Relaxed structures from a DFT study of an adlayer of CH2CHCH2 on Mo(321)

They can include metastable forms and reference structures, such as a clean host or a free molecule. Learned potentials proposed many of the starting structures, and made any amorphous part.

A slab (C18H30Mo66), relaxed in rev-vdW-DF2 with the first 30 atoms held:
114
Lattice="9.9571 0 0 -1.9914 11.1768 0 0 0 27.5" pbc="T T F"
Mo 0 0 6
Mo 7.966 1.863 6
Mo 5.974 3.726 6
Mo 3.983 5.588 6
Mo 1.991 7.451 6
Mo 0 9.314 6
Mo 2.987 0.532 6.841
Mo 0.996 2.395 6.841
Mo 8.961 4.258 6.841
Mo 6.97 6.121 6.841
Mo 4.978 7.983 6.841
Mo 2.987 9.846 6.841
Mo 5.974 1.065 7.683
Mo 3.983 2.927 7.683
Mo 1.991 4.79 7.683
Mo 0 6.653 7.683
Mo 7.966 8.516 7.683
Mo 5.974 10.379 7.683
Mo 8.961 1.597 8.525
Mo 6.97 3.46 8.525
Mo 4.978 5.322 8.525
Mo 2.987 7.185 8.525
Mo 0.996 9.048 8.525
Mo -0.996 10.911 8.525
Mo 3.983 0.266 9.366
Mo 1.991 2.129 9.366
Mo 0 3.992 9.366
Mo 7.966 5.854 9.366
Mo 5.974 7.717 9.366
Mo 3.983 9.58 9.366
Mo 6.993 0.808 10.2
Mo 4.992 2.668 10.22
Mo 2.996 4.54 10.213
Mo 0.999 6.392 10.227
Mo -0.99 8.259 10.229
Mo 6.996 10.108 10.232
Mo 0.023 1.304 11.038
Mo 2.024 8.771 11.031
Mo 7.983 3.186 11.082
Mo 6.012 5.027 11.066
Mo 4.021 6.922 11.056
Mo 0.042 10.648 11.076
Mo 0.989 3.706 11.842
Mo 3.005 1.886 11.861
Mo 8.952 5.611 11.915
Mo 6.991 7.413 11.9
Mo 5.044 9.356 11.883
Mo 3.02 11.172 11.864
Mo 5.947 2.307 12.739
Mo 3.958 4.215 12.749
Mo 8 0.503 12.795
Mo 1.984 6.029 12.753
Mo 0.003 7.923 12.752
Mo 8.007 9.732 12.82
Mo 4.977 6.676 13.429
Mo 1.023 1.146 13.52
Mo 8.966 3.006 13.481
Mo 3.009 8.533 13.489
Mo 1.052 10.414 13.473
Mo 6.92 4.759 13.665
Mo 3.962 1.586 14.316
Mo -0.089 5.274 14.297
Mo 5.875 9.006 14.311
Mo 2.003 3.405 14.409
Mo 3.904 10.856 14.41
Mo 7.834 7.096 14.51
H 8.273 0.348 14.803
H 0.216 8.068 14.784
H -1.69 9.687 14.783
C 9.149 1.118 14.894
H 1.755 6.17 14.875
C 2.172 7.242 14.925
C 1.294 8.42 14.931
C -0.985 10.603 14.903
H 3.923 6.205 15.338
C 3.566 7.262 15.344
C 0.392 0.58 15.516
H 8.769 1.947 15.505
H 6.853 2.248 15.504
H 5.03 3.917 15.505
H -0.107 10.262 15.478
C 7.131 3.301 15.579
C 6.062 4.228 15.646
C 6.383 5.597 15.945
H 1.292 9.017 15.855
H 7.991 3.528 16.221
H 5.53 6.228 16.179
C 4.939 0.55 16.348
H 3.854 7.782 16.264
C 3.039 2.813 16.418
C 0.818 3.879 16.37
C -0.748 6.593 16.382
C -1.286 7.93 16.42
C 4.894 10.137 16.379
H 0.751 0.967 16.474
C 2.231 4.004 16.535
H 0.344 6.626 16.503
C 7.293 8.297 16.46
H -0.571 8.747 16.466
C 3.478 10.389 16.482
H 3.875 0.57 16.609
H 0.373 2.907 16.603
H 7.186 9.381 16.585
H 4.073 2.933 16.747
H 0.2 4.69 16.737
H 2.689 4.979 16.727
H 7.144 5.68 16.722
H 5.16 9.138 16.731
H 5.496 1.361 16.84
H 2.811 9.571 16.756
H 5.58 10.896 16.786
H 2.567 1.926 16.86
H 8.762 5.858 17.065
H 6.591 7.734 17.085

A slab (C18H30Mo66), relaxed in rev-vdW-DF2 with the first 30 atoms held:
114
Lattice="9.9571 0 0 -1.9914 11.1768 0 0 0 27.5" pbc="T T F"
Mo 0 0 6
Mo 7.966 1.863 6
Mo 5.974 3.726 6
Mo 3.983 5.588 6
Mo 1.991 7.451 6
Mo 0 9.314 6
Mo 2.987 0.532 6.841
Mo 0.996 2.395 6.841
Mo 8.961 4.258 6.841
Mo 6.97 6.121 6.841
Mo 4.978 7.983 6.841
Mo 2.987 9.846 6.841
Mo 5.974 1.065 7.683
Mo 3.983 2.927 7.683
Mo 1.991 4.79 7.683
Mo 0 6.653 7.683
Mo 7.966 8.516 7.683
Mo 5.974 10.379 7.683
Mo 8.961 1.597 8.525
Mo 6.97 3.46 8.525
Mo 4.978 5.322 8.525
Mo 2.987 7.185 8.525
Mo 0.996 9.048 8.525
Mo -0.996 10.911 8.525
Mo 3.983 0.266 9.366
Mo 1.991 2.129 9.366
Mo 0 3.992 9.366
Mo 7.966 5.854 9.366
Mo 5.974 7.717 9.366
Mo 3.983 9.58 9.366
Mo 6.993 0.807 10.201
Mo 4.992 2.667 10.22
Mo 2.996 4.539 10.213
Mo 0.999 6.391 10.227
Mo -0.99 8.258 10.229
Mo 6.995 10.107 10.232
Mo 0.022 1.302 11.038
Mo 2.023 8.77 11.031
Mo 7.983 3.185 11.082
Mo 6.011 5.025 11.066
Mo 4.02 6.92 11.055
Mo 0.042 10.647 11.076
Mo 0.988 3.704 11.842
Mo 3.004 1.884 11.861
Mo 8.952 5.609 11.915
Mo 6.99 7.411 11.899
Mo 5.043 9.354 11.883
Mo 3.019 11.169 11.864
Mo 5.946 2.304 12.739
Mo 3.957 4.212 12.749
Mo 7.999 0.501 12.795
Mo 1.984 6.026 12.752
Mo 0.002 7.92 12.752
Mo 8.006 9.73 12.82
Mo 4.977 6.674 13.428
Mo 1.021 1.143 13.521
Mo 8.965 3.004 13.481
Mo 3.008 8.529 13.489
Mo 1.05 10.411 13.473
Mo 6.919 4.756 13.665
Mo 3.96 1.581 14.317
Mo -0.089 5.27 14.297
Mo 5.875 9.003 14.309
Mo 2.003 3.401 14.409
Mo 3.903 10.852 14.41
Mo 7.834 7.092 14.509
H 8.27 0.348 14.804
H 0.215 8.062 14.783
H -1.695 9.684 14.784
C 9.147 1.117 14.898
H 1.754 6.166 14.875
C 2.171 7.237 14.923
C 1.292 8.415 14.929
C -0.988 10.598 14.903
H 3.92 6.197 15.335
C 3.565 7.255 15.342
C 0.391 0.576 15.517
H 8.767 1.945 15.511
H 6.843 2.243 15.502
H 5.023 3.918 15.501
H -0.11 10.256 15.477
C 7.122 3.295 15.58
C 6.056 4.225 15.646
C 6.38 5.593 15.944
H 1.29 9.01 15.854
H 7.983 3.521 16.222
H 5.529 6.226 16.178
H 3.853 7.773 16.262
C 4.936 0.533 16.352
C 3.042 2.799 16.414
C 0.824 3.873 16.375
C -0.747 6.584 16.38
C -1.284 7.922 16.421
C 4.895 10.126 16.376
H 0.752 0.963 16.474
C 2.238 3.993 16.534
H 0.344 6.616 16.5
C 7.297 8.291 16.463
H -0.568 8.738 16.466
C 3.479 10.374 16.481
H 3.872 0.551 16.613
H 0.376 2.902 16.606
H 7.19 9.374 16.59
H 4.077 2.916 16.742
H 0.212 4.686 16.747
H 2.7 4.965 16.729
H 7.141 5.674 16.721
H 5.164 9.126 16.723
H 5.492 1.343 16.846
H 2.815 9.552 16.751
H 5.579 10.885 16.787
H 2.569 1.913 16.856
H 8.762 5.848 17.061
H 6.594 7.727 17.086

A slab (C18H30Mo66), relaxed in rev-vdW-DF2 with the first 30 atoms held:
114
Lattice="9.9571 0 0 -1.9914 11.1768 0 0 0 27.5" pbc="T T F"
Mo 0 0 6
Mo 7.966 1.863 6
Mo 5.974 3.726 6
Mo 3.983 5.588 6
Mo 1.991 7.451 6
Mo 0 9.314 6
Mo 2.987 0.532 6.841
Mo 0.996 2.395 6.841
Mo 8.961 4.258 6.841
Mo 6.97 6.121 6.841
Mo 4.978 7.983 6.841
Mo 2.987 9.846 6.841
Mo 5.974 1.065 7.683
Mo 3.983 2.927 7.683
Mo 1.991 4.79 7.683
Mo 0 6.653 7.683
Mo 7.966 8.516 7.683
Mo 5.974 10.379 7.683
Mo 8.961 1.597 8.525
Mo 6.97 3.46 8.525
Mo 4.978 5.322 8.525
Mo 2.987 7.185 8.525
Mo 0.996 9.048 8.525
Mo -0.996 10.911 8.525
Mo 3.983 0.266 9.366
Mo 1.991 2.129 9.366
Mo 0 3.992 9.366
Mo 7.966 5.854 9.366
Mo 5.974 7.717 9.366
Mo 3.983 9.58 9.366
Mo 6.992 0.801 10.189
Mo 4.993 2.662 10.201
Mo 2.998 4.545 10.204
Mo 0.994 6.396 10.223
Mo -0.987 8.264 10.219
Mo 6.993 10.114 10.235
Mo 2.022 8.75 11.05
Mo 0.023 1.298 11.064
Mo 7.99 3.184 11.067
Mo 6.017 5.036 11.053
Mo 4.017 6.926 11.054
Mo 0.034 10.637 11.089
Mo 2.987 1.889 11.849
Mo 0.985 3.697 11.842
Mo -0.984 5.621 11.912
Mo 7.012 7.43 11.889
Mo 5.027 9.336 11.895
Mo 3.007 11.167 11.867
Mo 5.951 2.317 12.704
Mo 3.986 4.172 12.676
Mo 7.987 0.506 12.783
Mo 2.011 5.969 12.773
Mo 0.057 7.915 12.831
Mo 8.021 9.73 12.814
Mo 4.983 6.669 13.44
Mo 8.938 3.017 13.477
Mo 3.007 8.543 13.534
Mo 1.066 10.478 13.474
Mo 1.014 1.18 13.603
Mo 6.916 4.771 13.604
Mo 4.01 1.638 14.296
Mo -0.082 5.247 14.325
Mo 5.846 9.003 14.34
Mo 3.905 10.86 14.423
Mo 1.922 3.362 14.467
Mo 7.82 7.115 14.488
H 8.087 0.37 14.741
H 2.1 5.774 14.699
H 8.128 9.639 14.734
C 9.029 1.124 14.839
C 2.907 6.675 14.813
H 0.288 7.882 14.781
C 1.255 8.525 14.89
C -1.143 10.58 14.931
H 5.062 3.821 15.393
H 3.701 6.166 15.383
C 0.185 0.518 15.532
H 8.665 1.949 15.462
H 6.927 2.32 15.51
C 2.382 7.83 15.493
H 1.012 9.399 15.521
C 7.18 3.378 15.552
C 6.052 4.23 15.558
H -0.363 10.208 15.595
C 6.239 5.631 15.803
H 5.326 6.208 15.982
H 8 3.654 16.221
C 5.029 0.747 16.308
C -0.829 6.504 16.319
C 3.25 3.405 16.395
H 3.496 4.473 16.439
H 0.266 6.546 16.419
C -1.339 7.864 16.402
C 7.239 8.263 16.446
C 4.755 10.051 16.411
H 0.444 0.853 16.538
C 0.881 4.034 16.52
H 2.785 8.114 16.467
H -0.592 8.65 16.51
C 3.386 10.528 16.483
H 3.958 0.885 16.553
H 6.952 5.829 16.606
H 7.147 9.345 16.603
C 1.905 3.057 16.691
H 4.848 9.002 16.725
H 5.656 1.511 16.793
H 4.046 2.798 16.818
H -0.124 3.736 16.829
H 2.585 9.856 16.784
H 1.167 5.027 16.875
H 5.534 10.681 16.869
H 1.678 2.042 17.016
H 8.707 5.745 16.995
H 6.523 7.707 17.064

A slab (C18H30Mo66), relaxed in rev-vdW-DF2 with the first 30 atoms held:
114
Lattice="9.9571 0 0 -1.9914 11.1768 0 0 0 27.5" pbc="T T F"
Mo 0 0 6
Mo 7.966 1.863 6
Mo 5.974 3.726 6
Mo 3.983 5.588 6
Mo 1.991 7.451 6
Mo 0 9.314 6
Mo 2.987 0.532 6.841
Mo 0.996 2.395 6.841
Mo 8.961 4.258 6.841
Mo 6.97 6.121 6.841
Mo 4.978 7.983 6.841
Mo 2.987 9.846 6.841
Mo 5.974 1.065 7.683
Mo 3.983 2.927 7.683
Mo 1.991 4.79 7.683
Mo 0 6.653 7.683
Mo 7.966 8.516 7.683
Mo 5.974 10.379 7.683
Mo 8.961 1.597 8.525
Mo 6.97 3.46 8.525
Mo 4.978 5.322 8.525
Mo 2.987 7.185 8.525
Mo 0.996 9.048 8.525
Mo -0.996 10.911 8.525
Mo 3.983 0.266 9.366
Mo 1.991 2.129 9.366
Mo 0 3.992 9.366
Mo 7.966 5.854 9.366
Mo 5.974 7.717 9.366
Mo 3.983 9.58 9.366
Mo 6.992 0.809 10.201
Mo 4.996 2.669 10.22
Mo 3.003 4.537 10.196
Mo 0.999 6.396 10.209
Mo -0.995 8.259 10.217
Mo 6.992 10.116 10.24
Mo 0.022 1.304 11.042
Mo 2.022 8.77 11.032
Mo 7.99 3.187 11.086
Mo 6.014 5.03 11.078
Mo 4.029 6.919 11.06
Mo 0.043 10.646 11.076
Mo 0.991 3.715 11.843
Mo 3.005 1.885 11.854
Mo -1.001 5.614 11.915
Mo 6.996 7.418 11.901
Mo 5.031 9.344 11.888
Mo 3.023 11.168 11.864
Mo 5.953 2.305 12.742
Mo 3.953 4.21 12.739
Mo 1.981 6.032 12.706
Mo -0.01 7.934 12.743
Mo 8.007 0.511 12.803
Mo 8.014 9.734 12.808
Mo 1.03 1.149 13.523
Mo 8.974 3.012 13.479
Mo 4.959 6.679 13.465
Mo 3.016 8.514 13.504
Mo 1.061 10.41 13.477
Mo 6.938 4.771 13.669
Mo 3.979 1.58 14.309
Mo 0.001 5.34 14.291
Mo 5.865 9.001 14.316
Mo 2.02 3.405 14.404
Mo 3.901 10.824 14.406
Mo 7.847 7.111 14.517
H 0.064 8.176 14.711
H 8.256 0.345 14.81
C 1.89 7.064 14.805
C 1.204 8.426 14.81
H -1.671 9.694 14.787
C 9.141 1.115 14.889
C -0.979 10.612 14.916
H 3.68 6.039 15.241
C 3.331 7.096 15.236
C 0.384 0.586 15.519
H 8.762 1.953 15.489
H 5.034 3.834 15.48
H 1.325 6.337 15.46
H -0.098 10.284 15.494
H 6.914 2.275 15.563
C 7.157 3.337 15.615
C 6.043 4.209 15.632
H 1.223 8.905 15.804
C 6.264 5.611 15.857
H 5.365 6.199 16.038
H 3.547 7.589 16.2
C 4.934 0.542 16.328
H 8 3.611 16.258
C 0.782 3.89 16.32
C 7.217 8.33 16.417
C 4.797 10.021 16.384
H 0.736 0.982 16.476
C 3.006 2.829 16.453
H 0.319 2.925 16.542
C 2.187 4.009 16.546
C -0.833 6.635 16.537
C -1.36 7.965 16.478
H -0.64 8.779 16.536
H 7.102 9.416 16.523
C 3.393 10.349 16.451
H 3.866 0.613 16.569
H 0.145 4.713 16.637
H 6.999 5.8 16.638
H 2.642 4.987 16.73
H 4.986 8.991 16.698
H 2.675 9.567 16.699
H 5.519 1.318 16.846
H 4.034 2.95 16.799
H 0.225 6.654 16.813
H 2.531 1.93 16.865
H 5.503 10.726 16.851
H 6.496 7.779 17.03
H 8.588 5.884 17.132

A slab (C21H35Mo66), relaxed in rev-vdW-DF2 with the first 30 atoms held:
122
Lattice="9.9571 0 0 -1.9914 11.1768 0 0 0 27.5" pbc="T T F"
Mo 0 0 6
Mo 7.966 1.863 6
Mo 5.974 3.726 6
Mo 3.983 5.588 6
Mo 1.991 7.451 6
Mo 0 9.314 6
Mo 2.987 0.532 6.841
Mo 0.996 2.395 6.841
Mo 8.961 4.258 6.841
Mo 6.97 6.121 6.841
Mo 4.978 7.983 6.841
Mo 2.987 9.846 6.841
Mo 5.974 1.065 7.683
Mo 3.983 2.927 7.683
Mo 1.991 4.79 7.683
Mo 0 6.653 7.683
Mo 7.966 8.516 7.683
Mo 5.974 10.379 7.683
Mo 8.961 1.597 8.525
Mo 6.97 3.46 8.525
Mo 4.978 5.322 8.525
Mo 2.987 7.185 8.525
Mo 0.996 9.048 8.525
Mo -0.996 10.911 8.525
Mo 3.983 0.266 9.366
Mo 1.991 2.129 9.366
Mo 0 3.992 9.366
Mo 7.966 5.854 9.366
Mo 5.974 7.717 9.366
Mo 3.983 9.58 9.366
Mo 6.98 0.812 10.223
Mo 4.994 2.658 10.218
Mo 2.996 4.539 10.227
Mo 1.006 6.387 10.203
Mo -0.991 8.271 10.241
Mo 6.993 10.112 10.235
Mo 0.023 1.31 11.03
Mo 6.009 5.01 11.048
Mo 4.011 6.919 11.042
Mo 2.024 8.771 11.043
Mo 7.983 3.176 11.081
Mo 0.035 10.659 11.07
Mo 0.976 3.735 11.845
Mo -0.982 5.595 11.849
Mo 5.035 9.339 11.85
Mo 5.012 0.002 11.901
Mo 3.02 1.881 11.869
Mo 6.978 7.426 11.919
Mo 3.958 4.215 12.745
Mo -0.018 7.894 12.681
Mo 8.016 0.448 12.821
Mo 5.975 2.287 12.802
Mo 1.949 6.065 12.779
Mo 8.003 9.737 12.87
Mo 4.943 6.682 13.398
Mo 1.075 1.159 13.505
Mo 8.981 2.993 13.476
Mo 2.989 8.545 13.501
Mo 1.027 10.352 13.473
Mo 6.943 4.822 13.585
Mo 3.922 1.564 14.372
Mo 1.992 3.42 14.367
Mo -0.018 5.291 14.387
Mo 7.82 7.048 14.393
Mo 5.939 9.001 14.431
Mo 3.87 10.847 14.371
H 8.432 0.337 14.836
H -1.725 9.761 14.826
C 9.235 1.153 14.942
H 6.142 2.076 14.857
C -0.915 10.601 14.897
C 6.713 3.056 15.008
H 1.824 6.265 14.97
C 2.309 7.291 15.063
H 0.443 8.273 15.135
H 4.8 4.117 15.281
H 4.053 6.16 15.332
C 1.515 8.496 15.264
C 5.881 4.172 15.375
C 3.735 7.233 15.356
C 0.531 0.639 15.501
H -0.092 10.176 15.498
H 8.843 1.924 15.613
H 7.5 2.833 15.729
C 6.549 5.315 15.906
H 4.114 2.531 16.195
H 1.708 9.057 16.188
H 3.427 0.176 16.284
C 4.529 0.308 16.303
C 3.07 2.946 16.303
H 5.888 6.087 16.289
H 4.107 7.733 16.257
H 2.874 10.429 16.335
C 0.012 3.956 16.374
C 6.973 8.303 16.399
C 6.538 9.679 16.406
C 5.148 10.043 16.353
H 0.895 1.004 16.466
H 8.92 3.703 16.544
C -0.464 6.395 16.494
H 0.7 3.154 16.645
H 7.359 5.066 16.596
C 0.421 5.285 16.623
H 8.045 8.239 16.624
H 7.273 10.464 16.56
H 5.017 11.114 16.555
H 2.496 2.148 16.807
H -0.017 7.352 16.763
H 1.47 5.465 16.857
H 8.504 6.259 16.926
H 3.937 4.86 17.011
H 6.391 7.608 17.019
H 4.445 9.45 16.958
C 3.291 4.026 17.301
H 6.896 1.668 17.384
C 4.878 0.969 17.604
C 6.011 1.556 18.013
H 4.057 0.976 18.334
C 2.788 4.032 18.546
H 2.147 3.225 18.912
H 6.083 1.974 19.018
H 2.984 4.858 19.231

A slab (C21H35Mo66), relaxed in rev-vdW-DF2 with the first 30 atoms held:
122
Lattice="9.9571 0 0 -1.9914 11.1768 0 0 0 27.5" pbc="T T F"
Mo 0 0 6
Mo 7.966 1.863 6
Mo 5.974 3.726 6
Mo 3.983 5.588 6
Mo 1.991 7.451 6
Mo 0 9.314 6
Mo 2.987 0.532 6.841
Mo 0.996 2.395 6.841
Mo 8.961 4.258 6.841
Mo 6.97 6.121 6.841
Mo 4.978 7.983 6.841
Mo 2.987 9.846 6.841
Mo 5.974 1.065 7.683
Mo 3.983 2.927 7.683
Mo 1.991 4.79 7.683
Mo 0 6.653 7.683
Mo 7.966 8.516 7.683
Mo 5.974 10.379 7.683
Mo 8.961 1.597 8.525
Mo 6.97 3.46 8.525
Mo 4.978 5.322 8.525
Mo 2.987 7.185 8.525
Mo 0.996 9.048 8.525
Mo -0.996 10.911 8.525
Mo 3.983 0.266 9.366
Mo 1.991 2.129 9.366
Mo 0 3.992 9.366
Mo 7.966 5.854 9.366
Mo 5.974 7.717 9.366
Mo 3.983 9.58 9.366
Mo 6.977 0.809 10.213
Mo 4.997 2.682 10.239
Mo 3.025 4.507 10.23
Mo 1.017 6.393 10.207
Mo -0.986 8.25 10.201
Mo 6.968 10.125 10.219
Mo 0.016 1.332 11.016
Mo 4.023 6.872 11.028
Mo 0.045 10.625 11.049
Mo 7.999 3.189 11.05
Mo 6.013 5.039 11.108
Mo 2.007 8.763 11.054
Mo 3.018 1.845 11.91
Mo 1.065 3.759 11.883
Mo -0.991 5.598 11.885
Mo 6.981 7.433 11.879
Mo 4.952 9.313 11.859
Mo 3.025 11.162 11.888
Mo -0.014 7.946 12.698
Mo 7.953 9.757 12.681
Mo 7.976 0.469 12.845
Mo 6.029 2.292 12.777
Mo 1.973 6.078 12.756
Mo 4.018 4.214 12.906
Mo 0.99 1.111 13.337
Mo 8.958 2.998 13.433
Mo 3.01 8.506 13.429
Mo 5.008 6.702 13.521
Mo 7.037 4.812 13.586
Mo 0.873 10.344 13.605
Mo 3.776 1.522 14.348
Mo 6.061 9.047 14.273
Mo 1.864 3.453 14.371
Mo 0.053 5.361 14.389
Mo 7.966 7.19 14.386
Mo 3.77 10.808 14.436
H 6.319 2.229 14.875
C 7.33 2.754 14.995
C 7.877 0.236 15.081
H 0.353 0.305 15.092
C 8.361 1.672 15.075
C 4.998 4.991 15.06
C -0.753 10.787 15.127
C 4.113 3.774 15.17
H 6.026 4.813 15.479
H -1.153 9.845 15.491
C 4.454 6.244 15.613
H -0.57 8.14 15.604
H 2.76 8.1 15.615
C 2.486 9.179 15.625
H 6.617 10.772 15.626
H 4.672 2.947 15.696
H 0.848 7.198 15.667
C 2.339 0.216 15.838
H 7.02 0.294 15.803
H 3.381 6.179 15.832
H 1.412 9.268 15.825
H 9.12 1.849 15.85
H 7.271 3.375 15.905
H 3.328 4.064 15.898
C 2.32 1.663 16.037
H 1.271 2.038 16.025
C -0.222 7.124 15.955
C 6.86 8.318 16.313
C 0.979 4.448 16.417
H 5.76 8.291 16.449
C 3.407 9.947 16.447
H 5.013 6.663 16.454
H 7.167 7.249 16.476
H 0.835 10.795 16.61
C 5.238 0.168 16.734
H 1.283 5.465 16.688
H 1.8 3.843 16.828
H 2.832 2.017 16.947
H 8.807 4.675 16.931
H 4.252 9.405 16.875
H 4.282 0.598 17.006
C -0.265 4.052 17.117
H 6.042 0.619 17.332
C 7.463 9.205 17.333
C -0.33 7.052 17.438
H -1.408 9.16 17.45
C -0.417 3.001 17.943
H 8.647 6.832 17.875
H 1.704 7.457 17.93
C 6.811 10.066 18.134
H 5.723 10.167 18.131
H 0.415 2.342 18.203
C 0.695 7.224 18.286
H 8.574 2.776 18.399
H 7.357 10.696 18.836
H 0.562 7.128 19.364

A slab (C21H35Mo66), relaxed in rev-vdW-DF2 with the first 30 atoms held:
122
Lattice="9.9571 0 0 -1.9914 11.1768 0 0 0 27.5" pbc="T T F"
Mo 0 0 6
Mo 7.966 1.863 6
Mo 5.974 3.726 6
Mo 3.983 5.588 6
Mo 1.991 7.451 6
Mo 0 9.314 6
Mo 2.987 0.532 6.841
Mo 0.996 2.395 6.841
Mo 8.961 4.258 6.841
Mo 6.97 6.121 6.841
Mo 4.978 7.983 6.841
Mo 2.987 9.846 6.841
Mo 5.974 1.065 7.683
Mo 3.983 2.927 7.683
Mo 1.991 4.79 7.683
Mo 0 6.653 7.683
Mo 7.966 8.516 7.683
Mo 5.974 10.379 7.683
Mo 8.961 1.597 8.525
Mo 6.97 3.46 8.525
Mo 4.978 5.322 8.525
Mo 2.987 7.185 8.525
Mo 0.996 9.048 8.525
Mo -0.996 10.911 8.525
Mo 3.983 0.266 9.366
Mo 1.991 2.129 9.366
Mo 0 3.992 9.366
Mo 7.966 5.854 9.366
Mo 5.974 7.717 9.366
Mo 3.983 9.58 9.366
Mo 6.986 0.808 10.205
Mo 4.991 2.663 10.223
Mo 2.994 4.539 10.221
Mo 1.001 6.391 10.23
Mo -0.986 8.263 10.224
Mo 6.994 10.11 10.226
Mo 0.021 1.303 11.041
Mo 4.02 6.925 11.049
Mo 2.022 8.771 11.032
Mo 7.979 3.177 11.069
Mo 6.011 5.022 11.059
Mo 0.037 10.65 11.081
Mo 2.995 1.897 11.88
Mo 0.977 3.709 11.853
Mo -0.997 5.609 11.893
Mo 6.995 7.414 11.889
Mo 5.043 9.35 11.88
Mo 3.008 11.174 11.874
Mo 3.957 4.217 12.735
Mo 7.992 0.486 12.782
Mo 5.932 2.301 12.757
Mo 1.992 6.014 12.767
Mo 0.005 7.9 12.758
Mo 8.008 9.723 12.807
Mo 4.985 6.678 13.416
Mo 1.015 1.179 13.55
Mo 8.932 2.981 13.45
Mo 3.002 8.536 13.484
Mo 1.036 10.414 13.471
Mo 6.943 4.775 13.605
Mo 3.946 1.611 14.329
Mo -0.074 5.265 14.348
Mo 5.867 8.992 14.308
Mo 1.909 3.422 14.447
Mo 3.872 10.839 14.425
Mo 7.844 7.102 14.504
H -1.704 9.654 14.745
H 8.257 0.249 14.762
H 0.241 8.041 14.786
C 9.095 1.062 14.893
H 1.795 6.165 14.902
C 2.209 7.239 14.938
C 1.312 8.405 14.936
C -1.003 10.584 14.866
H 6.583 2.181 15.292
H 3.977 6.22 15.345
C 3.613 7.275 15.333
C 6.964 3.202 15.42
H 4.946 4.044 15.362
H -0.125 10.243 15.444
C 0.349 0.532 15.511
H 8.649 1.826 15.537
C 6.001 4.238 15.514
H 1.295 9.016 15.85
C 6.451 5.55 15.89
H -0.653 4.202 15.98
H 7.791 3.286 16.131
H 0.239 2.73 16.165
C 0.377 3.814 16.236
H 5.644 6.224 16.166
H 4.13 2.535 16.329
C 3.133 3.025 16.293
H 3.908 7.787 16.254
C 4.873 0.458 16.407
C -0.729 6.591 16.378
C -1.267 7.927 16.412
H -0.559 8.751 16.448
C 4.871 10.117 16.385
H 0.691 0.885 16.489
H 0.365 6.604 16.48
C 7.309 8.28 16.47
C 3.447 10.315 16.497
H 7.186 9.361 16.601
H 3.805 0.484 16.67
H 7.211 5.518 16.673
H 5.185 9.13 16.728
H 2.811 9.465 16.744
H 2.641 5.134 16.843
H 5.527 10.905 16.788
H 5.439 1.256 16.911
H 2.477 2.354 16.88
C 3.323 4.309 17.06
H 8.789 5.866 17.07
H 6.621 7.698 17.094
C 0.578 4.117 17.678
C 4.252 4.516 18.002
H 0.774 5.149 17.981
H 4.978 3.746 18.28
H 0.303 2.142 18.433
H 4.324 5.472 18.524
C 0.519 3.192 18.65
H 0.695 3.452 19.695

A slab (C21H35Mo66), relaxed in rev-vdW-DF2 with the first 30 atoms held:
122
Lattice="9.9571 0 0 -1.9914 11.1768 0 0 0 27.5" pbc="T T F"
Mo 0 0 6
Mo 7.966 1.863 6
Mo 5.974 3.726 6
Mo 3.983 5.588 6
Mo 1.991 7.451 6
Mo 0 9.314 6
Mo 2.987 0.532 6.841
Mo 0.996 2.395 6.841
Mo 8.961 4.258 6.841
Mo 6.97 6.121 6.841
Mo 4.978 7.983 6.841
Mo 2.987 9.846 6.841
Mo 5.974 1.065 7.683
Mo 3.983 2.927 7.683
Mo 1.991 4.79 7.683
Mo 0 6.653 7.683
Mo 7.966 8.516 7.683
Mo 5.974 10.379 7.683
Mo 8.961 1.597 8.525
Mo 6.97 3.46 8.525
Mo 4.978 5.322 8.525
Mo 2.987 7.185 8.525
Mo 0.996 9.048 8.525
Mo -0.996 10.911 8.525
Mo 3.983 0.266 9.366
Mo 1.991 2.129 9.366
Mo 0 3.992 9.366
Mo 7.966 5.854 9.366
Mo 5.974 7.717 9.366
Mo 3.983 9.58 9.366
Mo 6.982 0.804 10.206
Mo 4.993 2.661 10.197
Mo 2.997 4.541 10.209
Mo 1.003 6.397 10.242
Mo -0.99 8.266 10.225
Mo 6.987 10.107 10.223
Mo 0.037 1.299 11.033
Mo 7.985 3.181 11.041
Mo 5.993 5.033 11.023
Mo 2.021 8.769 11.043
Mo 4.012 6.933 11.063
Mo 0.043 10.644 11.089
Mo 4.999 -0.001 11.884
Mo 3.036 1.887 11.892
Mo 1.001 3.709 11.861
Mo 8.941 5.61 11.883
Mo 6.963 7.414 11.876
Mo 5.027 9.335 11.878
Mo 3.942 4.226 12.701
Mo 8.012 0.483 12.773
Mo 5.983 2.346 12.776
Mo 1.986 6.024 12.77
Mo -0.021 7.912 12.803
Mo 7.997 9.747 12.799
Mo 9.016 2.99 13.375
Mo 5.03 6.636 13.539
Mo 3.008 8.509 13.52
Mo 1.026 10.425 13.482
Mo 1.046 1.163 13.554
Mo 6.91 4.712 13.601
Mo -0.124 5.243 14.338
Mo 5.874 8.976 14.328
Mo 4.001 1.734 14.415
Mo 1.881 3.436 14.419
Mo 7.94 7.181 14.401
Mo 3.863 10.797 14.41
H 8.19 0.384 14.781
H 0.144 8.081 14.801
H 8.194 9.719 14.776
C 9.076 1.154 14.855
C 1.231 8.461 14.909
C -1.054 10.621 14.934
C 6.221 2.868 15.047
H 1.651 6.228 14.974
C 2.099 7.277 14.982
H 6.831 2.034 15.403
H 8.675 2.026 15.419
C 3.483 7.28 15.436
C 0.3 0.608 15.519
H 5.194 2.773 15.532
H 3.8 6.242 15.542
C 6.695 4.138 15.639
H 4.722 4.848 15.6
C 5.748 5.225 15.554
H -0.225 10.254 15.556
H 1.202 9.094 15.808
H 2.897 3.935 16.146
H -0.628 4.203 16.064
C 0.436 3.871 16.227
H 5.931 6.055 16.239
C 3.213 2.865 16.341
C -1.021 6.459 16.346
H 3.773 7.86 16.314
C 7.189 8.281 16.337
C 4.852 0.425 16.353
H 0.271 2.796 16.373
H 7.448 4.104 16.428
C -1.387 7.86 16.362
C 4.831 10.086 16.389
H 0.618 0.97 16.503
C 3.402 10.276 16.462
H 3.782 0.472 16.6
H 2.304 2.283 16.588
H 0.039 6.343 16.598
H -0.627 8.605 16.595
H 7.118 9.353 16.563
H 2.758 9.439 16.73
H 5.131 9.103 16.75
H 5.47 10.876 16.817
H 5.443 1.198 16.857
H 6.479 7.698 16.948
H 8.319 5.781 16.954
C 0.93 4.424 17.527
H 1.507 5.359 17.512
C 3.959 2.965 17.625
H 4.296 5.066 17.823
H 4.086 2.015 18.153
C 4.419 4.064 18.239
C 0.757 3.82 18.709
H 0.201 2.881 18.79
H 4.926 3.992 19.202
H 1.174 4.231 19.629
